Relaxed structures: Fm-3m Al(110) on P21/m PbTi3O7(100)

4 cells of Al(110) on 1 of PbTi3O7(100), with [001] along [010]; the film is strained by −4.3% and −4.7% in the plane and +5.1% along its normal. The learned potential PET-MAD placed the film on the substrate, for up to three pairs of terminations. DFT then relaxed up to 6 Å on each side of the interface, with the rest of the substrate held and the rest of the film rigid, and the same atoms of each slab alone.

The interface (Al36O42Pb6Ti18), relaxed in r2SCAN+rVV10:
102
Lattice="3.8079 0 0 0 10.7219 0 0 0 46.08" pbc="T T F"
Pb 2.676 4.617 6.867
O 1.058 6.358 7.212
O 0.904 3.631 7.869
O 0.967 9.135 8.305
O 2.85 0.628 8.432
Ti 2.87 9.646 8.674
Ti 0.983 7.157 8.76
O 2.878 7.548 9.126
Ti 0.921 3.531 9.693
O 2.834 3.2 9.837
O 0.952 5.494 9.751
O 0.935 1.581 10.188
Ti 2.84 1.295 10.33
O 2.861 9.925 10.512
O 0.963 7.807 11.059
Ti 2.865 8.136 11.374
O 0.942 3.971 11.719
Ti 0.963 5.779 11.691
O 2.862 6.202 11.708
O 2.846 1.447 12.19
O 2.856 8.655 13.051
Pb 0.952 0.259 13.294
Pb 2.856 3.487 13.385
O 0.952 5.813 13.627
O 0.952 2.308 14.424
O 0.952 8.257 15.01
Ti 2.856 8.668 14.989
O 2.856 10.488 14.965
Ti 0.952 6.254 15.342
O 2.856 6.673 15.664
O 0.952 4.526 16.165
Ti 0.952 2.537 16.263
O 2.856 2.223 16.427
O 0.952 0.587 16.769
Ti 2.856 0.273 16.933
O 2.856 9.005 17.031
O 0.952 6.858 17.532
Ti 2.856 7.278 17.854
O 0.952 3.043 18.232
Ti 0.952 4.864 18.207
O 2.856 5.274 18.186
O 2.856 0.502 18.773
O 2.856 7.719 19.569
Pb 0.952 10.045 19.812
Pb 2.856 2.55 19.902
O 0.952 4.876 20.145
O 0.952 1.337 20.974
Ti 2.855 7.738 21.51
O 2.857 9.612 21.496
O 0.953 7.326 21.558
Ti 0.953 5.32 21.837
O 2.857 5.709 22.205
Ti 0.953 1.524 22.82
O 0.953 3.615 22.757
O 2.857 1.473 22.976
Ti 2.858 10.274 23.305
O 0.953 10.317 23.403
O 2.857 8.091 23.545
O 0.953 5.911 24.041
Ti 2.857 6.32 24.15
Ti 0.953 3.797 24.651
O 0.952 2.104 24.851
O 2.857 4.359 25.102
Pb 0.953 8.733 25.389
O 2.857 10.236 25.367
O 2.857 6.721 26.088
Al 2.857 5.013 26.897
Al 2.858 10.484 27.149
Al 2.858 2.355 27.464
Al 2.858 7.657 27.64
Al 0.954 3.793 28.563
Al 0.954 9.114 28.727
Al 0.954 1.022 28.759
Al 0.954 6.339 28.915
Al 2.858 2.377 30.268
Al 2.858 4.996 30.279
Al 2.858 10.395 30.278
Al 2.858 7.731 30.364
Al 0.954 1.021 31.715
Al 0.954 3.682 31.746
Al 0.954 6.362 31.764
Al 0.954 9.06 31.77
Al 2.858 2.341 33.23
Al 2.858 5.021 33.23
Al 2.858 7.702 33.23
Al 2.858 10.382 33.23
Al 0.953 0.997 34.714
Al 0.953 3.678 34.714
Al 0.953 6.358 34.714
Al 0.953 9.038 34.714
Al 2.859 2.333 36.185
Al 2.859 5.013 36.185
Al 2.859 7.694 36.185
Al 2.859 10.374 36.185
Al 0.956 0.989 37.689
Al 0.956 3.669 37.689
Al 0.956 6.349 37.689
Al 0.956 9.03 37.689
Al 2.861 2.327 39.145
Al 2.861 5.007 39.145
Al 2.861 7.687 39.145
Al 2.861 10.368 39.145

The strained slab of Fm-3m Al(110) alone (Al36), relaxed in r2SCAN+rVV10:
36
Lattice="3.8079 0 0 0 10.7219 0 0 0 25.6" pbc="T T F"
Al 2.87 2.377 6.993
Al 2.87 5.058 6.993
Al 2.87 7.738 6.993
Al 2.87 10.419 6.993
Al 0.966 1.037 8.406
Al 0.966 3.718 8.406
Al 0.966 6.398 8.406
Al 0.966 9.079 8.406
Al 2.87 2.378 9.891
Al 2.87 5.059 9.891
Al 2.87 7.739 9.891
Al 2.87 10.419 9.891
Al 0.965 1.039 11.325
Al 0.965 3.719 11.325
Al 0.965 6.4 11.325
Al 0.965 9.08 11.325
Al 2.869 2.381 12.799
Al 2.869 5.061 12.799
Al 2.869 7.742 12.799
Al 2.869 10.422 12.799
Al 0.964 1.037 14.283
Al 0.964 3.718 14.283
Al 0.964 6.398 14.283
Al 0.964 9.079 14.283
Al 2.87 2.373 15.753
Al 2.87 5.054 15.753
Al 2.87 7.734 15.753
Al 2.87 10.415 15.753
Al 0.967 1.029 17.258
Al 0.967 3.709 17.258
Al 0.967 6.39 17.258
Al 0.967 9.07 17.258
Al 2.872 2.367 18.713
Al 2.872 5.047 18.713
Al 2.872 7.728 18.713
Al 2.872 10.408 18.713
